Relaxed structures: P3221 SiO2(01-11) on I-42d CdSnP2(110)

3 cells of SiO2(01-11) on 2 of CdSnP2(110), with [1-213] along [1-11]; the film is strained by −0.4% and −2.9% in the plane and +0.7% along its normal. The learned potential PET-MAD placed the film on the substrate, for up to three pairs of terminations. DFT then relaxed up to 6 Å on each side of the interface, with the rest of the substrate held and the rest of the film rigid, and the same atoms of each slab alone.

The interface (22 Cd, 108 O, 44 P, 54 Si and 22 Sn atoms), relaxed in r2SCAN+rVV10:
250
Lattice="7.1345 0 0 2.6616 13.5499 0 0 0 56" pbc="T T F"
P 2.388 6.079 7
P 7.286 12.854 7
P 6.999 2.598 7.273
P 4.763 9.373 7.273
Sn 6.722 0.167 7.797
Cd 2.161 3.69 7.774
Sn 4.486 6.942 7.797
Cd 7.059 10.465 7.774
Cd 1.385 6.757 9.31
Cd 6.283 13.532 9.31
Sn 5.98 3.425 9.426
P 6.081 5.945 9.421
Sn 3.744 10.2 9.426
P 3.844 12.72 9.421
P 3.621 2.551 9.508
P 8.519 9.326 9.508
P 7.174 2.584 11.503
P 2.462 5.911 11.535
P 4.938 9.359 11.503
P 7.361 12.686 11.535
Cd 7.121 0.014 11.569
Sn 2.427 3.386 11.558
Cd 4.885 6.789 11.569
Sn 7.325 10.161 11.558
Sn 3.567 0 13.627
P 3.601 2.514 13.594
Cd 6.016 3.388 13.627
Sn 1.331 6.775 13.627
P 8.499 9.289 13.594
Cd 3.78 10.162 13.627
P 6.089 5.955 13.66
P 3.852 12.73 13.66
Sn 0 0 15.717
P 7.168 2.514 15.75
Cd 2.449 3.388 15.717
P 2.521 5.955 15.684
Sn 4.898 6.775 15.717
P 4.932 9.289 15.75
Cd 7.347 10.162 15.717
P 7.42 12.73 15.684
Cd 3.567 0 17.807
P 3.64 2.567 17.84
Sn 6.016 3.388 17.807
P 6.05 5.902 17.774
Cd 1.331 6.775 17.807
P 8.538 9.342 17.84
Sn 3.78 10.162 17.807
P 3.814 12.676 17.774
Cd 0 0 19.897
P 7.207 2.567 19.864
Sn 2.449 3.388 19.897
P 2.483 5.902 19.93
Cd 4.898 6.775 19.897
P 4.971 9.342 19.864
Sn 7.347 10.162 19.897
P 7.381 12.676 19.93
Sn 3.567 0 21.987
P 3.601 2.514 21.954
Cd 6.016 3.388 21.987
P 6.089 5.955 22.02
Sn 1.331 6.775 21.987
P 8.499 9.289 21.954
Cd 3.78 10.162 21.987
P 3.852 12.73 22.02
Cd 7.309 10.335 23.937
P 2.522 5.88 24.013
Sn 4.867 6.802 24.023
Cd 2.445 3.308 24.097
P 4.988 9.314 24.146
P 7.334 12.856 24.146
Sn 9.769 13.517 24.078
P 7.146 2.482 24.154
P 8.657 9.362 25.811
P 6.032 5.829 26.029
Cd 8.39 6.862 26.009
Sn 5.953 3.349 26.194
Sn 3.845 10.162 26.248
P 3.773 12.703 26.158
P 3.554 2.571 26.299
Cd 6.168 13.517 26.464
Cd 4.364 6.627 27.701
P 5.412 8.903 27.979
Sn 7.892 9.706 28.152
Sn 2.379 3.553 28.302
Cd 9.59 13.232 28.293
P 7.121 2.671 28.395
P 2.049 6.155 28.374
P 7.3 12.212 28.359
O 6.71 3.703 29.616
O 5.232 8.709 29.613
O 4.105 13.174 29.67
Si 1.499 6.971 30.472
Si 6.893 11.88 30.521
Si 2.867 2.752 30.72
O 4.948 5.23 30.714
O 6.511 0.751 30.814
O 3.286 9.852 30.761
Si 6.466 4.683 30.886
O 7.423 5.981 30.878
Si 4.85 9.566 30.943
O 5.64 10.955 30.94
Si 0.966 0.341 30.986
O 4.387 2.262 31.002
O 8.208 8.446 31.04
O 8.201 11.114 31.127
O 1.745 1.756 31.278
O 2.888 6.743 31.277
O 6.756 13.267 31.34
O 2.649 4.155 31.506
Si 9.013 9.79 31.524
Si 5.121 0.934 31.585
Si 3.663 5.397 31.679
O 6.622 3.953 32.315
O 5.173 8.695 32.274
O 3.719 13.031 32.354
O 2.214 9.822 33.112
O 5.434 1.047 33.158
O 4.081 5.501 33.222
Si 6.792 4.101 33.929
Si 5.337 8.671 33.892
Si 3.825 13.122 33.95
O 3.299 2.205 34.095
O 1.872 6.731 34.095
O 7.465 11.285 34.095
O 1.146 3.64 34.347
O 6.833 8.188 34.296
Si 4.836 1.834 34.425
Si 3.408 6.35 34.424
Si 8.971 10.779 34.364
O 5.329 12.744 34.408
O 0.922 1.06 34.542
O 6.641 5.618 34.455
O 5.116 10.151 34.49
O 4.255 7.708 34.605
O 2.765 12.081 34.566
O 5.68 3.192 34.665
Si 1.891 2.315 34.872
Si 7.587 6.869 34.851
Si 6.07 11.402 34.873
O 4.922 0.881 35.718
O 3.431 5.397 35.718
O 9.074 9.914 35.718
O 2.213 2.407 36.459
O 7.856 6.924 36.459
O 6.365 11.441 36.459
Si 5.122 0.983 37.318
Si 3.631 5.5 37.318
Si 2.14 10.016 37.318
O 7.293 3.646 37.444
O 5.802 8.162 37.444
O 4.311 12.679 37.444
O 6.631 0.554 37.694
O 5.14 5.071 37.694
O 3.649 9.588 37.694
Si 1.68 3.211 37.751
Si 7.324 7.728 37.751
Si 5.833 12.244 37.751
O 4.932 2.486 37.865
O 3.441 7.003 37.865
O 9.085 11.519 37.865
O 4.052 0.018 38.031
O 2.561 4.534 38.031
O 8.205 9.051 38.031
Si 5.886 3.745 38.212
Si 4.395 8.262 38.212
Si 2.904 12.779 38.212
O 1.744 2.279 39.063
O 7.387 6.796 39.063
O 5.896 11.312 39.063
O 6.169 3.806 39.804
O 4.678 8.322 39.804
O 3.187 12.839 39.804
Si 1.944 2.381 40.663
Si 7.587 6.898 40.663
Si 6.096 11.415 40.663
O 5.606 0.527 40.789
O 4.115 5.044 40.789
O 2.624 9.561 40.789
O 3.453 1.953 41.038
O 1.962 6.469 41.038
O 7.606 10.986 41.038
Si 7.128 0.093 41.096
Si 5.637 4.609 41.096
Si 4.146 9.126 41.096
O 1.754 3.885 41.21
O 7.398 8.401 41.21
O 5.907 12.918 41.21
O 0.874 1.416 41.376
O 6.517 5.933 41.376
O 5.026 10.449 41.376
Si 4.198 0.627 41.556
Si 2.707 5.144 41.556
Si 8.351 9.66 41.556
O 5.7 3.678 42.407
O 4.209 8.194 42.407
O 2.718 12.711 42.407
O 4.482 0.687 43.148
O 2.991 5.204 43.148
O 8.634 9.721 43.148
O 2.415 1.965 44.005
Si 5.902 3.782 44.004
O 8.059 6.482 44.005
Si 4.411 8.298 44.004
O 6.568 10.998 44.005
Si 2.92 12.815 44.004
Si 3.903 1.504 44.403
O 7.396 3.334 44.367
Si 2.412 6.021 44.403
O 5.905 7.85 44.367
Si 8.055 10.537 44.403
O 4.414 12.367 44.367
O 7.208 0.764 44.561
O 5.717 5.281 44.561
O 4.226 9.798 44.561
O 4.824 2.816 44.793
O 3.333 7.332 44.793
O 8.976 11.849 44.793
Si 1.054 2.03 44.877
Si 6.697 6.547 44.877
Si 5.206 11.063 44.877
O 3.867 0.541 45.686
O 2.376 5.058 45.686
O 8.02 9.574 45.686
O 1.479 2.09 46.416
O 7.123 6.606 46.416
O 5.632 11.123 46.416
Si 4.147 0.522 47.272
O 6.569 3.35 47.25
Si 2.656 5.039 47.272
O 5.078 7.867 47.25
Si 8.3 9.555 47.272
O 3.587 12.383 47.25
O 5.74 0.141 47.386
O 4.249 4.658 47.386
O 2.758 9.174 47.386
Si 5.047 3.324 47.47
Si 3.556 7.84 47.47
Si 9.2 12.357 47.47
O 4.164 2.065 47.826
O 2.673 6.582 47.826
O 8.317 11.098 47.826
Si 0.879 2.661 47.858
Si 6.523 7.178 47.858
Si 5.032 11.695 47.858
O 1.758 4.049 48.099
O 7.401 8.566 48.099
O 5.91 13.082 48.099
O 0.675 1.656 48.988
O 6.319 6.172 48.988
O 4.828 10.689 48.988

The strained slab of P3221 SiO2(01-11) alone (108 O and 54 Si atoms), relaxed in r2SCAN+rVV10:
162
Lattice="7.1345 0 0 2.6616 13.5499 0 0 0 33.6" pbc="T T F"
O 4.555 13.195 7.313
O 7.226 5.757 7.471
O 6.255 8.113 7.649
O 3.77 9.504 8.033
O 6.627 0.782 8.134
O 4.708 5.388 8.213
Si 7.75 7.168 8.314
O 8.741 11.12 8.299
Si 1.057 0.253 8.433
O 2.247 6.528 8.457
Si 5.298 9.068 8.472
O 8.391 8.662 8.624
Si 7.248 11.52 8.6
O 4.307 2.088 8.708
Si 6.251 5.392 8.716
O 6.036 10.563 8.695
Si 2.392 9.741 8.841
O 7.034 13.05 8.809
Si 5.302 0.838 8.981
Si 3.318 5.525 9.033
O 1.671 1.625 9.211
O 2.628 4.047 9.211
Si 2.933 2.521 9.399
O 6.893 6.61 9.649
O 6.465 4.088 9.718
O 3.502 12.878 9.809
O 4.989 8.504 9.954
O 3.909 5.805 10.537
O 2.548 10.015 10.454
O 5.548 0.91 10.592
O 3.285 2.2 11.271
Si 6.73 4.126 11.311
O 7.518 11.208 11.387
Si 3.82 13.043 11.357
O 1.787 6.798 11.52
Si 5.232 8.642 11.516
O 1.093 3.57 11.674
Si 9.074 10.774 11.741
O 5.388 12.718 11.696
Si 4.904 1.766 11.768
Si 3.312 6.443 11.872
O 6.733 8.227 11.921
O 0.974 0.983 11.987
O 5.635 3.155 12.03
O 5.084 10.186 11.952
O 6.578 5.538 12.053
O 2.777 12.099 12.141
Si 7.498 6.856 12.249
Si 6.118 11.379 12.229
Si 1.844 2.288 12.254
O 4.135 7.765 12.307
O 4.93 0.861 13.085
O 3.439 5.378 13.085
O 1.948 9.895 13.085
O 2.221 2.388 13.825
O 7.865 6.904 13.825
O 6.374 11.421 13.825
Si 5.13 0.964 14.685
Si 3.639 5.48 14.685
Si 2.148 9.997 14.685
O 7.302 3.626 14.811
O 5.811 8.143 14.811
O 4.32 12.659 14.811
O 6.64 0.535 15.06
Si 1.689 3.192 15.118
O 5.149 5.051 15.06
Si 7.332 7.708 15.118
O 3.658 9.568 15.06
Si 5.841 12.225 15.118
O 4.941 2.467 15.232
O 3.45 6.983 15.232
O 9.093 11.5 15.232
O 2.569 4.515 15.398
O 8.213 9.031 15.398
O 6.722 13.548 15.398
Si 5.894 3.726 15.578
Si 4.403 8.242 15.578
Si 2.912 12.759 15.578
O 1.752 2.26 16.429
O 7.395 6.776 16.429
O 5.904 11.293 16.429
O 6.177 3.786 17.17
O 4.686 8.303 17.17
O 3.195 12.819 17.17
Si 1.952 2.362 18.029
Si 7.596 6.879 18.029
Si 6.105 11.395 18.029
O 5.614 0.508 18.155
O 4.123 5.024 18.155
O 2.632 9.541 18.155
O 3.461 1.933 18.404
O 1.97 6.45 18.404
O 7.614 10.966 18.404
Si 7.136 0.073 18.462
Si 5.645 4.59 18.462
Si 4.154 9.107 18.462
O 1.762 3.865 18.576
O 7.406 8.382 18.576
O 5.915 12.898 18.576
O 0.882 1.397 18.742
O 6.526 5.913 18.742
O 5.035 10.43 18.742
Si 4.207 0.608 18.923
Si 2.716 5.124 18.923
Si 8.359 9.641 18.923
O 5.708 3.658 19.774
O 4.217 8.175 19.774
O 2.726 12.691 19.774
O 4.49 0.668 20.515
O 2.999 5.185 20.515
O 8.643 9.701 20.515
O 2.424 1.946 21.371
Si 5.91 3.762 21.37
O 8.067 6.462 21.371
Si 4.419 8.279 21.37
O 6.576 10.979 21.371
Si 2.928 12.796 21.37
O 7.404 3.314 21.734
O 5.913 7.831 21.734
O 4.422 12.348 21.734
Si 3.911 1.485 21.769
Si 2.42 6.001 21.769
Si 8.064 10.518 21.769
O 7.217 0.745 21.928
O 5.726 5.261 21.928
O 4.235 9.778 21.928
Si 1.062 2.011 22.244
O 4.832 2.796 22.159
Si 6.705 6.527 22.244
O 3.341 7.313 22.159
Si 5.214 11.044 22.244
O 8.984 11.829 22.159
O 3.876 0.522 23.053
O 2.385 5.038 23.053
O 8.028 9.555 23.053
O 1.487 2.07 23.782
O 7.131 6.587 23.782
O 5.64 11.103 23.782
Si 4.155 0.503 24.638
O 6.577 3.331 24.617
Si 2.664 5.019 24.638
O 5.086 7.847 24.617
Si 8.308 9.536 24.638
O 3.595 12.364 24.617
O 5.748 0.122 24.752
Si 5.055 3.304 24.837
O 4.257 4.638 24.752
Si 3.564 7.821 24.837
O 2.766 9.155 24.752
Si 9.208 12.337 24.837
O 4.173 2.046 25.193
Si 0.887 2.642 25.224
O 2.682 6.562 25.193
Si 6.531 7.158 25.224
O 8.325 11.079 25.193
Si 5.04 11.675 25.224
O 1.766 4.03 25.466
O 7.41 8.546 25.466
O 5.919 13.063 25.466
O 0.683 1.636 26.355
O 6.327 6.153 26.355
O 4.836 10.669 26.355
